Relaxed structures from a DFT study of rutile TiO2 with 2 Ga for Ti and 1 O vacancy in 8 formula units; lowest arrangement found, (101) film clamped to the lattice of IrO2

They can include metastable forms, forms that only their symmetry keeps from distorting, and reference structures, such as a clean host or a free molecule. Many lattices were held, and may come from another functional. Learned potentials proposed many of the starting structures, and made any amorphous part.

A crystal, started in the rutile structure (2 Ga, 15 O and 6 Ti atoms), relaxed in PBEsol while clamped as a (101) film:
23
Lattice="4.7003 4.5389 -0.162 4.5496 -4.4095 -0.179 -4.9421 -0.0554 -5.7851" pbc="T T T"
Ga 4.039 -0.197 -6.089
O 1.141 1.343 -5.998
O -1.773 -1.346 -5.895
Ti -0.293 -0.065 -5.92
Ti 2.059 2.236 -4.675
O 3.535 0.948 -4.614
O 0.606 -0.917 -4.481
O 0.704 3.593 -4.505
Ga 2.153 -2.072 -4.372
O -1.108 0.896 -4.404
Ti 4.538 0.165 -3.152
O 3.126 3.221 -3.147
O 1.236 -3.106 -2.989
O 3.082 -1.227 -2.977
Ti -0.123 0.155 -2.953
O 1.334 1.376 -3.021
Ti 2.408 2.391 -1.792
O 5.41 -0.871 -1.668
O 3.605 -3.543 -1.589
Ti 2.202 -2.12 -1.592
O 3.666 0.949 -1.591
O 0.785 -0.864 -1.463
O 7.592 -1.409 -0.285

A crystal, started in the rutile structure (2 Ga, 15 O and 6 Ti atoms), relaxed in r2SCAN+rVV10 while clamped as a (101) film:
23
Lattice="4.6877 4.5369 -0.1631 4.545 -4.4112 -0.18 -4.913 -0.0578 -5.7914" pbc="T T T"
O 2.677 -1.462 -6.073
Ga 4.059 -0.192 -6.097
O 1.154 1.341 -6.005
O -1.751 -1.346 -5.904
Ti -0.284 -0.053 -5.92
Ti 2.077 2.234 -4.677
O 3.544 0.949 -4.626
O 0.623 -0.925 -4.487
O 0.717 3.6 -4.517
Ga 2.161 -2.086 -4.387
O -1.099 0.89 -4.409
Ti 4.54 0.147 -3.159
O 3.123 3.218 -3.14
O 1.244 -3.109 -2.995
O 3.079 -1.233 -2.995
Ti -0.096 0.131 -2.951
O 1.334 1.374 -3.033
Ti 2.401 2.39 -1.781
O 5.402 -0.877 -1.669
O 3.611 -3.539 -1.587
Ti 2.215 -2.134 -1.598
O 3.656 0.947 -1.596
O 0.791 -0.861 -1.463

A crystal, started in the rutile structure (2 Ga, 15 O and 6 Ti atoms), relaxed in LDA while clamped as a (101) film:
23
Lattice="4.6598 4.5044 -0.1718 4.5164 -4.3752 -0.187 -4.8953 -0.0611 -5.7268" pbc="T T T"
O 2.636 -1.45 -6.02
Ga 4.014 -0.195 -6.05
O 1.137 1.325 -5.955
Ti -0.302 -0.045 -5.869
O -1.753 -1.333 -5.845
O 3.51 0.941 -4.587
Ti 2.061 2.217 -4.638
O 0.695 3.56 -4.474
O 0.609 -0.916 -4.439
O -1.095 0.889 -4.366
Ga 2.142 -2.063 -4.34
Ti 4.51 0.14 -3.134
O 3.097 3.203 -3.136
O 1.233 -3.089 -2.971
O 3.058 -1.211 -2.959
O 1.329 1.364 -3
Ti -0.091 0.122 -2.929
Ti 2.386 2.379 -1.779
O 5.366 -0.867 -1.667
O 3.58 -3.513 -1.581
Ti 2.196 -2.131 -1.584
O 3.638 0.948 -1.584
O 0.772 -0.867 -1.456
